Relaxed structures from a DFT study of the reaction BH2* → BH* + H* (decomposition of an adsorbed fragment; the group's H moves to a surface Ge atom that is three or more bonds from its site, and its B atom bonds to a surface Ge atom that is two bonds from its site) at the two atoms of one dimer (Ge-BH2 and Ge-H) on otherwise clean Ge(001)-2×1, strained by −1.5% in its plane

They can include metastable forms and reference structures, such as a clean host or a free molecule. Learned potentials proposed many of the starting structures, and made any amorphous part.

A slab (BGe112H35), relaxed in r2SCAN+rVV10 with the first 64 atoms held:
148
Lattice="15.761 0 0 0 15.761 0 0 0 25" pbc="T T F"
H 1.97 0.81 6
H 5.91 0.81 6
H 9.851 0.81 6
H 13.791 0.81 6
H 1.97 3.13 6
H 5.91 3.13 6
H 9.851 3.13 6
H 13.791 3.13 6
H 1.97 4.751 6
H 5.91 4.751 6
H 9.851 4.751 6
H 13.791 4.751 6
H 1.97 7.07 6
H 5.91 7.07 6
H 9.851 7.07 6
H 13.791 7.07 6
H 1.97 8.691 6
H 5.91 8.691 6
H 9.851 8.691 6
H 13.791 8.691 6
H 1.97 11.01 6
H 5.91 11.01 6
H 9.851 11.01 6
H 13.791 11.01 6
H 1.97 12.631 6
H 5.91 12.631 6
H 9.851 12.631 6
H 13.791 12.631 6
H 1.97 14.951 6
H 5.91 14.951 6
H 9.851 14.951 6
H 13.791 14.951 6
Ge 1.97 1.97 7.013
Ge 5.91 1.97 7.013
Ge 9.851 1.97 7.013
Ge 13.791 1.97 7.013
Ge 1.97 5.91 7.013
Ge 5.91 5.91 7.013
Ge 9.851 5.91 7.013
Ge 13.791 5.91 7.013
Ge 1.97 9.851 7.013
Ge 5.91 9.851 7.013
Ge 9.851 9.851 7.013
Ge 13.791 9.851 7.013
Ge 1.97 13.791 7.013
Ge 5.91 13.791 7.013
Ge 9.851 13.791 7.013
Ge 13.791 13.791 7.013
Ge 0 1.97 8.442
Ge 3.94 1.97 8.442
Ge 7.88 1.97 8.442
Ge 11.821 1.97 8.442
Ge 0 5.91 8.442
Ge 3.94 5.91 8.442
Ge 7.88 5.91 8.442
Ge 11.821 5.91 8.442
Ge 0 9.851 8.442
Ge 3.94 9.851 8.442
Ge 7.88 9.851 8.442
Ge 11.821 9.851 8.442
Ge 0 13.791 8.442
Ge 3.94 13.791 8.442
Ge 7.88 13.791 8.442
Ge 11.821 13.791 8.442
Ge 4.004 0 9.869
Ge 7.871 0 9.869
Ge 11.885 0 9.871
Ge 15.748 0 9.867
Ge 3.952 3.937 9.861
Ge 7.831 3.942 9.875
Ge 11.826 3.943 9.872
Ge 15.708 3.937 9.861
Ge 3.998 7.88 9.866
Ge 7.858 7.881 9.861
Ge 11.877 7.88 9.868
Ge 15.747 7.881 9.863
Ge 3.953 11.823 9.86
Ge 7.831 11.819 9.875
Ge 11.826 11.818 9.872
Ge 15.708 11.824 9.861
Ge 1.999 0.001 11.208
Ge 9.884 0.001 11.216
Ge 1.945 3.938 11.207
Ge 9.826 3.966 11.245
Ge 1.995 7.881 11.207
Ge 9.866 7.881 11.201
Ge 1.945 11.823 11.207
Ge 9.826 11.794 11.244
Ge 5.944 0 11.385
Ge 13.823 0 11.387
Ge 5.877 3.933 11.37
Ge 13.769 3.927 11.362
Ge 5.935 7.88 11.38
Ge 13.819 7.881 11.374
Ge 5.877 11.829 11.369
Ge 13.768 11.835 11.362
Ge 1.972 1.97 12.617
Ge 9.848 1.975 12.628
Ge 1.969 5.91 12.611
Ge 9.83 5.955 12.649
Ge 1.97 9.852 12.612
Ge 1.972 13.792 12.613
Ge 9.847 13.787 12.625
Ge 9.831 9.807 12.651
Ge 5.906 5.895 12.834
Ge 13.812 5.892 12.82
Ge 5.906 9.867 12.832
Ge 13.811 9.869 12.82
Ge 5.91 1.971 12.854
Ge 13.791 1.972 12.856
Ge 5.91 13.79 12.855
Ge 13.791 13.789 12.858
Ge 3.865 1.837 14.218
Ge 11.747 1.828 14.227
Ge 0.079 2.103 14.215
Ge 7.952 2.103 14.226
Ge 0.079 5.77 14.209
Ge 7.929 5.806 14.218
Ge 3.865 6.041 14.2
Ge 11.774 5.958 14.169
Ge 3.867 9.721 14.201
Ge 11.775 9.805 14.171
Ge 0.078 9.986 14.209
Ge 7.928 9.953 14.218
Ge 0.08 13.654 14.214
Ge 7.954 13.654 14.224
Ge 3.863 13.926 14.215
Ge 11.745 13.933 14.225
Ge 8.856 -0.001 15.022
Ge 2.96 3.942 15.015
Ge 10.802 3.906 15.035
Ge 0.979 7.878 15.006
Ge 2.961 11.82 15.014
Ge 10.801 11.856 15.037
Ge 0.981 15.759 15.016
Ge 8.377 7.88 15.384
Ge 11.501 7.881 15.646
Ge 3.366 7.881 15.841
Ge 3.359 0 15.858
Ge 11.24 0 15.867
Ge 0.58 3.94 15.857
Ge 8.43 3.958 15.855
Ge 0.581 11.818 15.856
Ge 8.428 11.802 15.856
H 12.758 7.878 16.547
B 9.755 7.882 16.841
H 9.816 6.844 17.446
H 9.815 8.922 17.443

A slab (BGe112H35), relaxed in r2SCAN+rVV10 with the first 64 atoms held:
148
Lattice="15.761 0 0 0 15.761 0 0 0 25" pbc="T T F"
H 1.97 0.81 6
H 5.91 0.81 6
H 9.851 0.81 6
H 13.791 0.81 6
H 1.97 3.13 6
H 5.91 3.13 6
H 9.851 3.13 6
H 13.791 3.13 6
H 1.97 4.751 6
H 5.91 4.751 6
H 9.851 4.751 6
H 13.791 4.751 6
H 1.97 7.07 6
H 5.91 7.07 6
H 9.851 7.07 6
H 13.791 7.07 6
H 1.97 8.691 6
H 5.91 8.691 6
H 9.851 8.691 6
H 13.791 8.691 6
H 1.97 11.01 6
H 5.91 11.01 6
H 9.851 11.01 6
H 13.791 11.01 6
H 1.97 12.631 6
H 5.91 12.631 6
H 9.851 12.631 6
H 13.791 12.631 6
H 1.97 14.951 6
H 5.91 14.951 6
H 9.851 14.951 6
H 13.791 14.951 6
Ge 1.97 1.97 7.013
Ge 5.91 1.97 7.013
Ge 9.851 1.97 7.013
Ge 13.791 1.97 7.013
Ge 1.97 5.91 7.013
Ge 5.91 5.91 7.013
Ge 9.851 5.91 7.013
Ge 13.791 5.91 7.013
Ge 1.97 9.851 7.013
Ge 5.91 9.851 7.013
Ge 9.851 9.851 7.013
Ge 13.791 9.851 7.013
Ge 1.97 13.791 7.013
Ge 5.91 13.791 7.013
Ge 9.851 13.791 7.013
Ge 13.791 13.791 7.013
Ge 0 1.97 8.442
Ge 3.94 1.97 8.442
Ge 7.88 1.97 8.442
Ge 11.821 1.97 8.442
Ge 0 5.91 8.442
Ge 3.94 5.91 8.442
Ge 7.88 5.91 8.442
Ge 11.821 5.91 8.442
Ge 0 9.851 8.442
Ge 3.94 9.851 8.442
Ge 7.88 9.851 8.442
Ge 11.821 9.851 8.442
Ge 0 13.791 8.442
Ge 3.94 13.791 8.442
Ge 7.88 13.791 8.442
Ge 11.821 13.791 8.442
Ge 3.952 0.001 9.867
Ge 7.82 -0.001 9.873
Ge 15.695 0 9.869
Ge 4 3.942 9.869
Ge 7.868 3.94 9.862
Ge 11.879 3.941 9.87
Ge 15.746 3.94 9.865
Ge 3.948 7.879 9.86
Ge 7.835 7.881 9.866
Ge 11.851 7.876 9.861
Ge 15.702 7.88 9.87
Ge 3.99 11.826 9.862
Ge 7.87 11.822 9.864
Ge 11.871 11.821 9.874
Ge 15.742 11.821 9.866
Ge 11.826 15.756 9.873
Ge 1.939 0.002 11.208
Ge 1.996 3.942 11.208
Ge 9.87 3.93 11.21
Ge 9.844 7.847 11.199
Ge 1.945 7.882 11.213
Ge 1.992 11.823 11.209
Ge 9.867 11.791 11.225
Ge 9.816 15.735 11.229
Ge 5.879 0.013 11.384
Ge 13.756 -0.001 11.385
Ge 5.945 3.947 11.38
Ge 13.823 3.941 11.381
Ge 5.884 7.888 11.357
Ge 13.77 7.88 11.39
Ge 5.933 11.844 11.36
Ge 13.817 11.818 11.383
Ge 1.97 1.972 12.615
Ge 9.857 1.959 12.614
Ge 1.974 5.91 12.618
Ge 9.897 5.89 12.615
Ge 9.953 9.802 12.597
Ge 1.987 9.854 12.618
Ge 1.963 13.793 12.616
Ge 9.835 13.759 12.651
Ge 5.893 5.932 12.841
Ge 5.881 9.866 12.803
Ge 5.912 1.986 12.86
Ge 13.791 1.971 12.855
Ge 13.79 5.902 12.859
Ge 13.799 9.855 12.862
Ge 5.902 13.804 12.855
Ge 13.784 13.789 12.857
Ge 7.98 9.89 14.049
Ge 0.078 1.841 14.216
Ge 7.969 1.88 14.211
Ge 3.862 2.114 14.216
Ge 11.746 2.101 14.218
Ge 3.863 5.785 14.222
Ge 11.739 5.803 14.208
Ge 0.08 6.047 14.215
Ge 7.962 6.015 14.175
Ge 0.091 9.72 14.212
Ge 3.877 9.998 14.226
Ge 11.755 9.952 14.222
Ge 11.746 13.647 14.236
Ge 3.856 13.666 14.213
Ge 0.071 13.926 14.218
Ge 7.925 13.994 14.253
Ge 2.956 0.01 15.016
Ge 0.983 3.945 15.02
Ge 8.921 3.957 15.038
Ge 2.969 7.893 15.021
Ge 0.986 11.825 15.019
Ge 8.898 11.907 15.028
Ge 10.839 15.759 15.019
Ge 11.243 7.872 15.391
Ge 8.765 7.862 15.563
Ge 0.578 0.004 15.857
Ge 8.463 0.062 15.872
Ge 3.365 3.946 15.863
Ge 11.294 3.957 15.854
Ge 0.589 7.885 15.856
Ge 3.37 11.835 15.864
Ge 11.284 11.791 15.871
H 6.516 9.38 16.328
B 7.709 9.421 16.254
H 11.754 7.865 16.844
H 8.358 10.163 16.946

A slab (BGe112H37), relaxed in r2SCAN+rVV10 with the first 64 atoms held:
150
Lattice="15.761 0 0 0 15.761 0 0 0 25" pbc="T T F"
H 1.97 0.81 6
H 5.91 0.81 6
H 9.851 0.81 6
H 13.791 0.81 6
H 1.97 3.13 6
H 5.91 3.13 6
H 9.851 3.13 6
H 13.791 3.13 6
H 1.97 4.751 6
H 5.91 4.751 6
H 9.851 4.751 6
H 13.791 4.751 6
H 1.97 7.07 6
H 5.91 7.07 6
H 9.851 7.07 6
H 13.791 7.07 6
H 1.97 8.691 6
H 5.91 8.691 6
H 9.851 8.691 6
H 13.791 8.691 6
H 1.97 11.01 6
H 5.91 11.01 6
H 9.851 11.01 6
H 13.791 11.01 6
H 1.97 12.631 6
H 5.91 12.631 6
H 9.851 12.631 6
H 13.791 12.631 6
H 1.97 14.951 6
H 5.91 14.951 6
H 9.851 14.951 6
H 13.791 14.951 6
Ge 1.97 1.97 7.013
Ge 5.91 1.97 7.013
Ge 9.851 1.97 7.013
Ge 13.791 1.97 7.013
Ge 1.97 5.91 7.013
Ge 5.91 5.91 7.013
Ge 9.851 5.91 7.013
Ge 13.791 5.91 7.013
Ge 1.97 9.851 7.013
Ge 5.91 9.851 7.013
Ge 9.851 9.851 7.013
Ge 13.791 9.851 7.013
Ge 1.97 13.791 7.013
Ge 5.91 13.791 7.013
Ge 9.851 13.791 7.013
Ge 13.791 13.791 7.013
Ge 0 1.97 8.442
Ge 3.94 1.97 8.442
Ge 7.88 1.97 8.442
Ge 11.821 1.97 8.442
Ge 0 5.91 8.442
Ge 3.94 5.91 8.442
Ge 7.88 5.91 8.442
Ge 11.821 5.91 8.442
Ge 0 9.851 8.442
Ge 3.94 9.851 8.442
Ge 7.88 9.851 8.442
Ge 11.821 9.851 8.442
Ge 0 13.791 8.442
Ge 3.94 13.791 8.442
Ge 7.88 13.791 8.442
Ge 11.821 13.791 8.442
Ge 15.7 0.001 9.872
Ge 3.992 3.944 9.875
Ge 7.859 3.944 9.868
Ge 11.848 3.945 9.886
Ge 15.725 3.937 9.87
Ge 3.954 7.872 9.852
Ge 7.839 7.879 9.864
Ge 11.854 7.869 9.854
Ge 15.726 7.877 9.858
Ge 3.972 11.831 9.851
Ge 7.857 11.821 9.856
Ge 11.87 11.833 9.858
Ge 15.739 11.827 9.862
Ge 3.963 15.756 9.884
Ge 7.842 15.757 9.875
Ge 11.834 15.755 9.882
Ge 1.941 0.003 11.222
Ge 1.979 3.944 11.205
Ge 1.959 7.88 11.21
Ge 9.851 7.852 11.193
Ge 1.982 11.82 11.208
Ge 9.864 11.845 11.192
Ge 9.826 15.739 11.25
Ge 9.838 3.958 11.25
Ge 5.884 7.862 11.349
Ge 5.909 11.83 11.338
Ge 13.769 0.009 11.4
Ge 13.796 3.927 11.397
Ge 5.943 3.959 11.394
Ge 13.793 7.862 11.359
Ge 13.811 11.846 11.37
Ge 5.915 15.744 11.399
Ge 9.998 9.848 12.511
Ge 1.975 1.981 12.623
Ge 9.912 1.967 12.621
Ge 2.006 5.904 12.598
Ge 2.044 9.856 12.595
Ge 1.967 13.785 12.624
Ge 9.85 5.931 12.673
Ge 9.848 13.764 12.668
Ge 5.901 1.972 12.846
Ge 5.855 9.852 12.76
Ge 13.848 9.851 12.789
Ge 13.753 1.972 12.899
Ge 5.896 5.931 12.888
Ge 13.762 5.908 12.856
Ge 5.912 13.76 12.876
Ge 13.771 13.796 12.876
Ge 8.021 9.852 13.84
Ge 0.126 9.831 14.145
Ge 11.809 9.851 14.117
Ge 0.073 1.833 14.22
Ge 7.964 1.976 14.2
Ge 3.868 2.108 14.228
Ge 3.83 5.815 14.213
Ge 11.717 5.824 14.24
Ge 0.089 5.943 14.157
Ge 3.87 9.948 14.214
Ge 3.861 13.651 14.226
Ge 0.069 13.942 14.229
Ge 11.712 13.88 14.236
Ge 11.703 1.971 14.283
Ge 7.936 6.089 14.306
Ge 7.945 13.618 14.304
Ge 2.965 0 15.023
Ge 1.038 3.896 15.049
Ge 1.05 11.881 15.046
Ge 8.992 4.013 15.101
Ge 8.992 15.702 15.104
Ge 0.828 7.887 15.439
Ge 3.316 7.884 15.401
Ge 11.192 7.901 15.408
Ge 11.192 11.804 15.407
Ge 8.719 8.081 15.599
Ge 8.721 11.62 15.594
Ge 11.359 0.02 15.834
Ge 11.359 3.922 15.834
Ge 0.587 0.01 15.861
Ge 3.417 3.962 15.862
Ge 3.429 11.798 15.862
B 7.762 9.852 15.995
H 6.586 9.852 16.209
H 0.218 7.901 16.849
H 11.758 7.973 16.838
H 11.757 11.731 16.837
H 3.802 7.885 16.861

A slab (BGe112H35), relaxed in r2SCAN+rVV10 with the first 64 atoms held:
148
Lattice="15.761 0 0 0 15.761 0 0 0 25" pbc="T T F"
H 1.97 0.81 6
H 5.91 0.81 6
H 9.851 0.81 6
H 13.791 0.81 6
H 1.97 3.13 6
H 5.91 3.13 6
H 9.851 3.13 6
H 13.791 3.13 6
H 1.97 4.751 6
H 5.91 4.751 6
H 9.851 4.751 6
H 13.791 4.751 6
H 1.97 7.07 6
H 5.91 7.07 6
H 9.851 7.07 6
H 13.791 7.07 6
H 1.97 8.691 6
H 5.91 8.691 6
H 9.851 8.691 6
H 13.791 8.691 6
H 1.97 11.01 6
H 5.91 11.01 6
H 9.851 11.01 6
H 13.791 11.01 6
H 1.97 12.631 6
H 5.91 12.631 6
H 9.851 12.631 6
H 13.791 12.631 6
H 1.97 14.951 6
H 5.91 14.951 6
H 9.851 14.951 6
H 13.791 14.951 6
Ge 1.97 1.97 7.013
Ge 5.91 1.97 7.013
Ge 9.851 1.97 7.013
Ge 13.791 1.97 7.013
Ge 1.97 5.91 7.013
Ge 5.91 5.91 7.013
Ge 9.851 5.91 7.013
Ge 13.791 5.91 7.013
Ge 1.97 9.851 7.013
Ge 5.91 9.851 7.013
Ge 9.851 9.851 7.013
Ge 13.791 9.851 7.013
Ge 1.97 13.791 7.013
Ge 5.91 13.791 7.013
Ge 9.851 13.791 7.013
Ge 13.791 13.791 7.013
Ge 0 1.97 8.442
Ge 3.94 1.97 8.442
Ge 7.88 1.97 8.442
Ge 11.821 1.97 8.442
Ge 0 5.91 8.442
Ge 3.94 5.91 8.442
Ge 7.88 5.91 8.442
Ge 11.821 5.91 8.442
Ge 0 9.851 8.442
Ge 3.94 9.851 8.442
Ge 7.88 9.851 8.442
Ge 11.821 9.851 8.442
Ge 0 13.791 8.442
Ge 3.94 13.791 8.442
Ge 7.88 13.791 8.442
Ge 11.821 13.791 8.442
Ge 15.701 0.001 9.87
Ge 3.99 3.945 9.876
Ge 7.858 3.944 9.866
Ge 11.849 3.945 9.885
Ge 15.727 3.938 9.871
Ge 3.949 7.87 9.852
Ge 7.836 7.879 9.864
Ge 11.852 7.869 9.853
Ge 15.724 7.877 9.859
Ge 3.972 11.83 9.852
Ge 7.859 11.822 9.858
Ge 11.869 11.834 9.861
Ge 15.739 11.826 9.863
Ge 3.965 15.756 9.882
Ge 7.845 15.756 9.876
Ge 11.834 15.754 9.882
Ge 1.944 0.002 11.217
Ge 1.978 3.945 11.211
Ge 9.837 3.96 11.245
Ge 1.955 7.879 11.215
Ge 9.85 7.853 11.192
Ge 1.981 11.817 11.212
Ge 9.865 11.846 11.201
Ge 5.879 7.858 11.346
Ge 5.911 11.833 11.338
Ge 9.829 15.737 11.255
Ge 13.771 0.012 11.396
Ge 13.798 3.926 11.394
Ge 5.944 3.957 11.391
Ge 13.791 7.862 11.358
Ge 13.811 11.847 11.371
Ge 5.916 15.745 11.398
Ge 9.994 9.849 12.518
Ge 1.975 1.977 12.621
Ge 9.912 1.971 12.615
Ge 2.014 5.911 12.611
Ge 2.053 9.849 12.608
Ge 1.969 13.788 12.62
Ge 9.849 5.932 12.668
Ge 9.841 13.758 12.691
Ge 5.901 1.972 12.845
Ge 5.854 9.849 12.752
Ge 13.844 9.85 12.788
Ge 13.755 1.973 12.896
Ge 5.899 5.927 12.885
Ge 13.758 5.907 12.852
Ge 5.914 13.763 12.877
Ge 13.78 13.8 12.873
Ge 8.011 9.825 13.839
Ge 11.813 9.862 14.127
Ge 0.073 1.83 14.216
Ge 7.965 1.974 14.195
Ge 3.868 2.109 14.227
Ge 3.842 5.808 14.221
Ge 11.715 5.827 14.234
Ge 0.075 5.951 14.166
Ge 0.114 9.818 14.153
Ge 3.885 9.955 14.22
Ge 3.86 13.651 14.222
Ge 0.075 13.944 14.225
Ge 11.732 13.893 14.244
Ge 11.703 1.982 14.273
Ge 7.939 6.088 14.302
Ge 7.932 13.612 14.331
Ge 2.965 0 15.021
Ge 1.03 3.898 15.038
Ge 1.044 11.875 15.034
Ge 8.995 4.01 15.097
Ge 8.992 15.699 15.099
Ge 3.346 7.885 15.401
Ge 11.193 7.902 15.404
Ge 11.213 11.815 15.439
Ge 0.832 7.885 15.467
Ge 8.719 8.072 15.608
Ge 8.739 11.601 15.58
Ge 11.36 0.037 15.825
Ge 11.362 3.927 15.83
Ge 0.588 0.01 15.861
Ge 3.407 3.958 15.864
Ge 3.423 11.804 15.86
B 7.761 9.851 15.991
H 6.588 9.851 16.217
H 11.761 7.961 16.833
H 3.84 7.886 16.859

A slab (BGe112H35), relaxed in r2SCAN+rVV10 with the first 64 atoms held:
148
Lattice="15.761 0 0 0 15.761 0 0 0 25" pbc="T T F"
H 1.97 0.81 6
H 5.91 0.81 6
H 9.851 0.81 6
H 13.791 0.81 6
H 1.97 3.13 6
H 5.91 3.13 6
H 9.851 3.13 6
H 13.791 3.13 6
H 1.97 4.751 6
H 5.91 4.751 6
H 9.851 4.751 6
H 13.791 4.751 6
H 1.97 7.07 6
H 5.91 7.07 6
H 9.851 7.07 6
H 13.791 7.07 6
H 1.97 8.691 6
H 5.91 8.691 6
H 9.851 8.691 6
H 13.791 8.691 6
H 1.97 11.01 6
H 5.91 11.01 6
H 9.851 11.01 6
H 13.791 11.01 6
H 1.97 12.631 6
H 5.91 12.631 6
H 9.851 12.631 6
H 13.791 12.631 6
H 1.97 14.951 6
H 5.91 14.951 6
H 9.851 14.951 6
H 13.791 14.951 6
Ge 1.97 1.97 7.013
Ge 5.91 1.97 7.013
Ge 9.851 1.97 7.013
Ge 13.791 1.97 7.013
Ge 1.97 5.91 7.013
Ge 5.91 5.91 7.013
Ge 9.851 5.91 7.013
Ge 13.791 5.91 7.013
Ge 1.97 9.851 7.013
Ge 5.91 9.851 7.013
Ge 9.851 9.851 7.013
Ge 13.791 9.851 7.013
Ge 1.97 13.791 7.013
Ge 5.91 13.791 7.013
Ge 9.851 13.791 7.013
Ge 13.791 13.791 7.013
Ge 0 1.97 8.442
Ge 3.94 1.97 8.442
Ge 7.88 1.97 8.442
Ge 11.821 1.97 8.442
Ge 0 5.91 8.442
Ge 3.94 5.91 8.442
Ge 7.88 5.91 8.442
Ge 11.821 5.91 8.442
Ge 0 9.851 8.442
Ge 3.94 9.851 8.442
Ge 7.88 9.851 8.442
Ge 11.821 9.851 8.442
Ge 0 13.791 8.442
Ge 3.94 13.791 8.442
Ge 7.88 13.791 8.442
Ge 11.821 13.791 8.442
Ge 3.954 11.829 9.848
Ge 15.71 0 9.867
Ge 3.994 3.944 9.879
Ge 7.861 3.943 9.876
Ge 11.872 3.945 9.883
Ge 15.751 3.941 9.864
Ge 3.923 7.875 9.856
Ge 7.829 7.887 9.871
Ge 11.859 7.873 9.853
Ge 15.707 7.881 9.87
Ge 7.852 11.828 9.861
Ge 11.89 11.828 9.853
Ge 15.748 11.823 9.859
Ge 3.97 15.751 9.879
Ge 7.831 15.759 9.884
Ge 11.826 15.752 9.886
Ge 1.99 3.951 11.221
Ge 9.86 3.968 11.237
Ge 1.934 7.871 11.228
Ge 9.854 7.862 11.184
Ge 1.977 11.803 11.222
Ge 9.877 11.839 11.17
Ge 1.953 15.753 11.209
Ge 5.864 7.846 11.341
Ge 5.89 11.827 11.326
Ge 9.814 15.719 11.266
Ge 13.769 0.002 11.383
Ge 5.942 3.95 11.402
Ge 13.827 3.959 11.384
Ge 13.771 7.884 11.388
Ge 13.829 11.815 11.37
Ge 5.908 15.727 11.415
Ge 9.964 9.868 12.521
Ge 1.979 1.964 12.602
Ge 9.886 1.974 12.62
Ge 1.999 5.903 12.636
Ge 1.992 9.845 12.626
Ge 1.966 13.784 12.614
Ge 9.878 5.94 12.653
Ge 9.838 13.742 12.694
Ge 5.762 9.851 12.764
Ge 5.906 1.965 12.866
Ge 13.829 1.979 12.85
Ge 5.867 5.93 12.901
Ge 13.822 5.915 12.882
Ge 13.813 9.861 12.868
Ge 5.923 13.733 12.912
Ge 13.813 13.784 12.851
Ge 7.937 9.812 13.789
Ge 7.971 1.793 14.198
Ge 0.111 1.852 14.215
Ge 3.859 2.111 14.218
Ge 11.786 2.139 14.217
Ge 11.749 5.861 14.218
Ge 0.109 6.096 14.24
Ge 7.953 6.058 14.238
Ge 0.104 9.697 14.224
Ge 3.806 9.896 14.246
Ge 11.735 10.008 14.179
Ge 3.849 13.627 14.222
Ge 11.784 13.616 14.222
Ge 0.089 13.922 14.227
Ge 3.816 5.864 14.25
Ge 7.97 13.51 14.309
Ge 8.946 3.91 15.04
Ge 1.016 3.97 15.011
Ge 1.01 11.806 15.015
Ge 2.956 15.758 15.011
Ge 10.927 15.759 14.983
Ge 11.203 7.937 15.391
Ge 3.163 7.879 15.484
Ge 8.744 8.036 15.588
Ge 8.859 11.539 15.597
Ge 8.545 15.626 15.704
Ge 3.379 3.967 15.848
Ge 0.585 0.005 15.865
Ge 11.309 3.982 15.85
Ge 0.624 7.896 15.918
B 7.785 9.809 15.947
Ge 3.377 11.794 15.858
Ge 11.372 11.782 15.914
H 6.619 9.828 16.206
H 3.899 7.893 16.842
H 11.742 8 16.831

A slab (BGe112H37), relaxed in r2SCAN+rVV10 with the first 64 atoms held:
150
Lattice="15.761 0 0 0 15.761 0 0 0 25" pbc="T T F"
H 1.97 0.81 6
H 5.91 0.81 6
H 9.851 0.81 6
H 13.791 0.81 6
H 1.97 3.13 6
H 5.91 3.13 6
H 9.851 3.13 6
H 13.791 3.13 6
H 1.97 4.751 6
H 5.91 4.751 6
H 9.851 4.751 6
H 13.791 4.751 6
H 1.97 7.07 6
H 5.91 7.07 6
H 9.851 7.07 6
H 13.791 7.07 6
H 1.97 8.691 6
H 5.91 8.691 6
H 9.851 8.691 6
H 13.791 8.691 6
H 1.97 11.01 6
H 5.91 11.01 6
H 9.851 11.01 6
H 13.791 11.01 6
H 1.97 12.631 6
H 5.91 12.631 6
H 9.851 12.631 6
H 13.791 12.631 6
H 1.97 14.951 6
H 5.91 14.951 6
H 9.851 14.951 6
H 13.791 14.951 6
Ge 1.97 1.97 7.013
Ge 5.91 1.97 7.013
Ge 9.851 1.97 7.013
Ge 13.791 1.97 7.013
Ge 1.97 5.91 7.013
Ge 5.91 5.91 7.013
Ge 9.851 5.91 7.013
Ge 13.791 5.91 7.013
Ge 1.97 9.851 7.013
Ge 5.91 9.851 7.013
Ge 9.851 9.851 7.013
Ge 13.791 9.851 7.013
Ge 1.97 13.791 7.013
Ge 5.91 13.791 7.013
Ge 9.851 13.791 7.013
Ge 13.791 13.791 7.013
Ge 0 1.97 8.442
Ge 3.94 1.97 8.442
Ge 7.88 1.97 8.442
Ge 11.821 1.97 8.442
Ge 0 5.91 8.442
Ge 3.94 5.91 8.442
Ge 7.88 5.91 8.442
Ge 11.821 5.91 8.442
Ge 0 9.851 8.442
Ge 3.94 9.851 8.442
Ge 7.88 9.851 8.442
Ge 11.821 9.851 8.442
Ge 0 13.791 8.442
Ge 3.94 13.791 8.442
Ge 7.88 13.791 8.442
Ge 11.821 13.791 8.442
Ge 3.948 7.872 9.848
Ge 15.702 0.001 9.871
Ge 4 3.943 9.877
Ge 7.863 3.941 9.871
Ge 11.853 3.946 9.886
Ge 15.733 3.939 9.868
Ge 7.835 7.879 9.863
Ge 11.849 7.868 9.857
Ge 15.72 7.877 9.861
Ge 3.981 11.832 9.853
Ge 7.862 11.822 9.859
Ge 11.879 11.83 9.853
Ge 15.752 11.826 9.858
Ge 3.965 15.756 9.881
Ge 7.828 15.759 9.878
Ge 11.821 15.755 9.881
Ge 1.944 0.003 11.219
Ge 1.985 3.945 11.205
Ge 9.845 7.844 11.196
Ge 1.955 7.881 11.209
Ge 1.99 11.821 11.209
Ge 9.881 11.835 11.185
Ge 9.847 3.957 11.254
Ge 5.875 7.864 11.342
Ge 5.915 11.843 11.347
Ge 9.815 15.73 11.252
Ge 13.761 0.009 11.386
Ge 13.804 3.942 11.39
Ge 5.948 3.952 11.402
Ge 13.785 7.863 11.365
Ge 13.821 11.834 11.358
Ge 5.901 15.747 11.412
Ge 9.989 9.841 12.512
Ge 1.974 1.979 12.619
Ge 9.842 1.961 12.631
Ge 2.003 5.905 12.598
Ge 2.043 9.857 12.595
Ge 1.97 13.789 12.623
Ge 9.833 5.925 12.68
Ge 9.786 13.749 12.66
Ge 5.85 9.853 12.75
Ge 13.843 9.854 12.797
Ge 13.8 13.792 12.848
Ge 5.919 1.973 12.868
Ge 13.784 1.975 12.875
Ge 5.891 5.937 12.878
Ge 13.753 5.91 12.868
Ge 5.936 13.765 12.896
Ge 8.007 9.864 13.837
Ge 0.126 9.832 14.145
Ge 11.798 9.849 14.121
Ge 0.083 1.837 14.226
Ge 7.964 1.854 14.238
Ge 3.869 2.105 14.22
Ge 11.73 2.126 14.24
Ge 3.83 5.819 14.209
Ge 11.697 5.826 14.245
Ge 0.088 5.944 14.16
Ge 3.871 9.949 14.212
Ge 3.867 13.655 14.22
Ge 11.731 13.761 14.179
Ge 0.078 13.941 14.231
Ge 7.917 6.093 14.307
Ge 7.969 13.778 14.326
Ge 2.967 -0.001 15.022
Ge 1.057 11.878 15.047
Ge 10.78 0.047 15.061
Ge 1.05 3.903 15.053
Ge 8.876 3.97 15.092
Ge 0.828 7.889 15.44
Ge 3.316 7.886 15.4
Ge 11.173 7.903 15.413
Ge 11.092 11.767 15.427
Ge 8.699 8.094 15.603
Ge 8.615 11.671 15.559
Ge 0.586 0.01 15.865
Ge 3.432 3.961 15.855
Ge 11.262 3.969 15.875
Ge 3.435 11.804 15.856
Ge 8.415 15.736 15.881
B 7.74 9.863 15.999
H 6.562 9.84 16.202
H 0.216 7.905 16.849
H 11.741 7.973 16.842
H 11.712 11.754 16.835
H 3.803 7.885 16.86
